Relaxed structures: Fm-3m LiBr(100) on I-4 ZnAl2Se4(001)

4 cells of LiBr(100) on 2 of ZnAl2Se4(001), with [01-1] along [110]; the film is strained by +1.9% and +1.9% in the plane and −1.0% along its normal. The learned potential PET-MAD placed the film on the substrate, for up to three pairs of terminations. DFT then relaxed up to 6 Å on each side of the interface, with the rest of the substrate held and the rest of the film rigid, and the same atoms of each slab alone.

The interface (16 Al, 28 Br, 28 Li, 32 Se and 8 Zn atoms), relaxed in r2SCAN+rVV10:
112
Lattice="5.5429 5.5429 0 -5.5429 5.5429 0 0 0 51.84" pbc="T T F"
Se -1.39 4.227 6.804
Se -4.158 6.855 6.804
Se 1.331 6.907 7.143
Se -1.336 9.724 7.144
Zn -2.77 3.084 8.297
Al -5.26 5.55 8.333
Al -0.287 5.534 8.333
Al 2.771 5.547 8.329
Zn -2.784 8.005 8.299
Se 1.293 4.197 9.749
Se -1.294 1.346 9.752
Se -4.074 4.261 9.976
Se -1.47 6.825 9.973
Al -0.002 8.313 11.136
Al -0.002 2.77 11.254
Se -1.46 4.175 12.436
Se 4.083 4.175 12.436
Se -4.083 6.911 12.436
Se 1.46 6.911 12.436
Zn 0 0 13.87
Al -2.771 2.772 13.87
Al 2.771 2.771 13.87
Zn 0 5.543 13.87
Se -1.368 1.46 15.305
Se 1.368 4.083 15.305
Se -1.368 7.003 15.305
Se 1.368 9.626 15.305
Al -2.772 5.543 16.583
Al 2.771 5.543 16.583
Se 1.312 1.403 17.862
Se -1.312 4.14 17.862
Se 1.312 6.946 17.862
Se -1.312 9.683 17.862
Al 0 0 19.296
Zn -2.771 2.772 19.296
Zn 2.771 2.771 19.296
Al 0 5.543 19.296
Se -4.14 4.231 20.731
Se 1.403 4.231 20.731
Se -1.403 6.855 20.731
Se 4.14 6.855 20.731
Al 0 2.771 22.015
Al -0.001 8.315 22.01
Se -1.49 4.191 23.27
Se 4.084 4.178 23.289
Se -4.052 6.895 23.269
Se 1.46 6.91 23.287
Zn -0.102 0.132 24.693
Al -2.689 2.689 24.729
Al 2.691 2.854 24.729
Zn 0.108 5.413 24.689
Se -1.293 7.038 26.117
Se 1.301 9.597 26.118
Se 1.407 4.106 26.178
Se 4.105 6.949 26.179
Al -2.764 5.544 27.078
Li 1.599 4.369 28.605
Li 3.96 6.795 28.622
Br -4.056 6.785 28.748
Br -1.471 4.309 28.752
Br 4.157 4.196 29.025
Br 1.383 6.937 29.027
Li -1.136 7.228 28.977
Li 1.127 9.451 28.99
Br -1.337 1.458 31.535
Br 1.339 4.125 31.536
Br -4.138 4.187 31.622
Li -1.404 4.204 31.636
Li 4.113 4.225 31.595
Li -4.137 6.924 31.638
Br -1.405 6.937 31.618
Li 1.423 6.902 31.596
Li -1.386 1.406 34.278
Br 1.386 1.406 34.278
Li -4.157 4.177 34.278
Br -1.386 4.177 34.278
Li 1.386 4.177 34.278
Br 4.157 4.177 34.278
Li -1.386 6.949 34.278
Br 1.386 6.949 34.278
Br -1.386 1.406 36.973
Li 1.386 1.406 36.973
Br -4.157 4.177 36.973
Li -1.386 4.177 36.973
Br 1.386 4.177 36.973
Li 4.157 4.177 36.973
Br -1.386 6.949 36.973
Li 1.386 6.949 36.973
Li -1.386 1.406 39.667
Br 1.386 1.406 39.667
Li -4.157 4.177 39.667
Br -1.386 4.177 39.667
Li 1.386 4.177 39.667
Br 4.157 4.177 39.667
Li -1.386 6.949 39.667
Br 1.386 6.949 39.667
Br -1.386 1.403 42.32
Br -4.157 4.175 42.32
Br 1.386 4.175 42.32
Br -1.386 6.946 42.32
Li 1.4 1.414 42.4
Li -1.372 4.186 42.4
Li 4.171 4.186 42.4
Li 1.4 6.957 42.4
Li -1.384 1.41 44.866
Li -4.156 4.181 44.866
Li 1.387 4.181 44.866
Li -1.384 6.953 44.866
Br 1.387 1.405 45.088
Br -1.384 4.176 45.088
Br 4.159 4.176 45.088
Br 1.387 6.948 45.088

The strained slab of Fm-3m LiBr(100) alone (28 Br and 28 Li atoms), relaxed in r2SCAN+rVV10:
56
Lattice="5.5429 5.5429 0 -5.5429 5.5429 0 0 0 30.24" pbc="T T F"
Br 1.381 1.41 7.005
Br -1.391 4.182 7.005
Br 4.152 4.182 7.005
Br 1.381 6.953 7.005
Li -1.392 1.412 7.227
Li -4.164 4.184 7.227
Li 1.379 4.184 7.227
Li -1.392 6.955 7.227
Li 1.38 1.412 9.693
Li -1.391 4.184 9.693
Li 4.152 4.184 9.693
Li 1.38 6.955 9.693
Br -1.39 1.411 9.773
Br -4.162 4.182 9.773
Br 1.381 4.182 9.773
Br -1.39 6.954 9.773
Li -1.392 1.412 12.425
Br 1.38 1.411 12.425
Li -4.163 4.183 12.425
Br -1.392 4.183 12.425
Li 1.38 4.183 12.425
Br 4.151 4.183 12.425
Li -1.392 6.955 12.425
Br 1.38 6.955 12.425
Br -1.392 1.412 15.12
Li 1.38 1.411 15.12
Br -4.163 4.183 15.12
Li -1.392 4.183 15.12
Br 1.38 4.183 15.12
Li 4.151 4.183 15.12
Br -1.392 6.955 15.12
Li 1.38 6.955 15.12
Li -1.392 1.412 17.814
Br 1.38 1.411 17.814
Li -4.163 4.183 17.814
Br -1.392 4.183 17.814
Li 1.38 4.183 17.814
Br 4.151 4.183 17.814
Li -1.392 6.955 17.814
Br 1.38 6.955 17.814
Br -1.392 1.409 20.467
Li 1.394 1.42 20.547
Br -4.163 4.181 20.467
Li -1.378 4.192 20.547
Br 1.38 4.181 20.467
Li 4.165 4.192 20.547
Br -1.392 6.952 20.467
Li 1.394 6.963 20.547
Li -1.39 1.416 23.013
Li -4.162 4.187 23.013
Li 1.381 4.187 23.013
Li -1.39 6.959 23.013
Br 1.382 1.411 23.235
Br -1.39 4.182 23.235
Br 4.153 4.182 23.235
Br 1.382 6.954 23.235
